Relaxed surfaces of HfAl3 (Pm-3m)

Miller indices refer to the conventional cell with roughly a = 4.1 Å. A slab's termination, or an adsorbate's site, needn't be the most stable one. Unless it was free, the lattice is the bulk crystal's, which may come from another functional.

A (111) slab (12 Al and 4 Hf atoms), relaxed in r2SCAN:
16
Lattice="5.7441 0 0 2.872 4.9745 0 0 0 22.035" pbc="T T F"
Al 2.872 0.004 7.311
Al 1.44 2.485 7.311
Al 4.304 2.485 7.311
Hf 0 0 7.612
Al 1.463 0.845 9.816
Al 4.281 0.845 9.816
Al 2.872 3.285 9.816
Hf 5.744 3.316 9.889
Hf 2.872 1.658 12.146
Al 5.744 1.689 12.219
Al 4.335 4.13 12.219
Al 7.153 4.13 12.219
Hf 0 0 14.423
Al 4.312 2.489 14.724
Al 7.176 2.489 14.724
Al 5.744 4.97 14.724

A (111) slab with H added as an adsorbate (36 Al, 1 H and 12 Hf atoms), relaxed in r2SCAN with the first 24 atoms held:
49
Lattice="8.6161 4.9745 0 0 9.949 0 0 0 22.035" pbc="T T F"
Al 1.44 2.485 6.061
Al 4.304 2.485 6.061
Al 0 4.979 6.061
Al 5.744 4.979 6.061
Al 1.432 7.46 6.061
Al 4.312 7.46 6.061
Al 7.176 7.46 6.061
Al 2.872 9.953 6.061
Al 7.184 12.434 6.061
Hf 0 0 6.362
Hf 2.872 4.975 6.362
Hf 5.744 9.949 6.362
Al 1.463 0.845 8.566
Hf 0 3.316 8.639
Al 2.872 3.285 8.566
Hf 5.744 3.316 8.639
Al 1.409 5.819 8.566
Al 4.335 5.819 8.566
Al 7.153 5.819 8.566
Al 0 8.26 8.566
Hf 2.872 8.291 8.639
Al 5.744 8.26 8.566
Al 4.281 10.794 8.566
Al 7.207 10.794 8.566
Hf 2.869 1.66 10.905
Hf 0 6.646 10.919
Hf 5.747 6.635 10.905
Al 2.882 6.652 10.95
Al 5.734 11.626 10.95
Al 0 1.679 10.97
Al 1.406 4.133 10.976
Al 4.336 4.132 10.975
Al 7.157 4.139 10.975
Al 1.459 9.114 10.975
Al 4.28 9.106 10.975
Al 7.21 9.107 10.976
Hf 2.87 4.983 13.176
Hf 0 9.923 13.206
Hf 5.746 9.958 13.176
Al 1.516 7.454 13.4
Al 7.1 12.429 13.4
Al 1.428 2.492 13.473
Al 4.291 2.496 13.484
Al 0 4.989 13.47
Al 5.726 4.999 13.474
Al 4.325 7.471 13.484
Al 7.188 7.466 13.473
Al 2.89 9.974 13.474
H 0 8.239 14.301

A (111) slab with N added as an adsorbate (36 Al, 12 Hf and 1 N atoms), relaxed in r2SCAN with the first 24 atoms held:
49
Lattice="8.6161 4.9745 0 0 9.949 0 0 0 22.035" pbc="T T F"
Al 1.44 2.485 6.061
Al 4.304 2.485 6.061
Al 0 4.979 6.061
Al 5.744 4.979 6.061
Al 1.432 7.46 6.061
Al 4.312 7.46 6.061
Al 7.176 7.46 6.061
Al 2.872 9.953 6.061
Al 7.184 12.434 6.061
Hf 0 0 6.362
Hf 2.872 4.975 6.362
Hf 5.744 9.949 6.362
Al 1.463 0.845 8.566
Hf 0 3.316 8.639
Al 2.872 3.285 8.566
Hf 5.744 3.316 8.639
Al 1.409 5.819 8.566
Al 4.335 5.819 8.566
Al 7.153 5.819 8.566
Al 0 8.26 8.566
Hf 2.872 8.291 8.639
Al 5.744 8.26 8.566
Al 4.281 10.794 8.566
Al 7.207 10.794 8.566
Hf 2.891 1.673 10.891
Hf 5.726 6.643 10.904
Hf 8.613 11.584 10.891
Al 0.005 1.685 11.002
Al 1.419 4.124 10.965
Al 4.346 4.143 10.96
Al 2.858 6.679 10.97
Al 1.45 9.112 10.974
Al 4.261 9.109 10.97
Al 7.201 9.089 10.96
Al 5.754 11.632 10.965
Al 7.16 14.077 11.002
Hf 2.881 4.981 13.154
Hf 5.743 9.938 13.154
Hf 8.544 5.016 13.31
Al 1.519 2.5 13.405
Al 4.225 7.51 13.417
Al 7.21 12.358 13.405
Al 0.003 4.939 13.467
Al 1.431 7.455 13.481
Al 2.875 9.957 13.481
Al 4.34 12.451 13.467
Al 5.631 4.975 13.621
Al 7.123 7.56 13.621
N 7.084 5.859 14.353

A (111) slab with N added as an adsorbate (36 Al, 12 Hf and 1 N atoms), relaxed in r2SCAN with the first 24 atoms held:
49
Lattice="8.6161 4.9745 0 0 9.949 0 0 0 22.035" pbc="T T F"
Al 1.44 2.485 6.061
Al 4.304 2.485 6.061
Al 0 4.979 6.061
Al 5.744 4.979 6.061
Al 1.432 7.46 6.061
Al 4.312 7.46 6.061
Al 7.176 7.46 6.061
Al 2.872 9.953 6.061
Al 7.184 12.434 6.061
Hf 0 0 6.362
Hf 2.872 4.975 6.362
Hf 5.744 9.949 6.362
Al 1.463 0.845 8.566
Hf 0 3.316 8.639
Al 2.872 3.285 8.566
Hf 5.744 3.316 8.639
Al 1.409 5.819 8.566
Al 4.335 5.819 8.566
Al 7.153 5.819 8.566
Al 0 8.26 8.566
Hf 2.872 8.291 8.639
Al 5.744 8.26 8.566
Al 4.281 10.794 8.566
Al 7.207 10.794 8.566
Al 0 1.652 10.899
Hf 2.84 1.655 10.932
Hf 5.776 6.63 10.932
Hf 0 6.653 10.914
Al 1.395 4.137 10.987
Al 4.318 4.135 10.97
Al 2.879 6.68 10.97
Al 1.463 9.098 10.953
Al 4.298 9.11 10.97
Al 7.221 9.112 10.987
Al 5.737 11.655 10.97
Al 7.153 14.073 10.953
Hf 2.852 5.016 13.179
Hf 5.764 9.991 13.179
Hf 0 0.115 13.253
Al 5.68 4.915 13.367
Al 2.936 9.89 13.367
Al 4.298 2.504 13.487
Al 0 5.109 13.499
Al 1.435 7.506 13.497
Al 4.318 7.478 13.487
Al 7.181 12.481 13.497
Al 1.502 2.651 13.605
Al 7.114 7.626 13.605
N 0 1.809 14.281
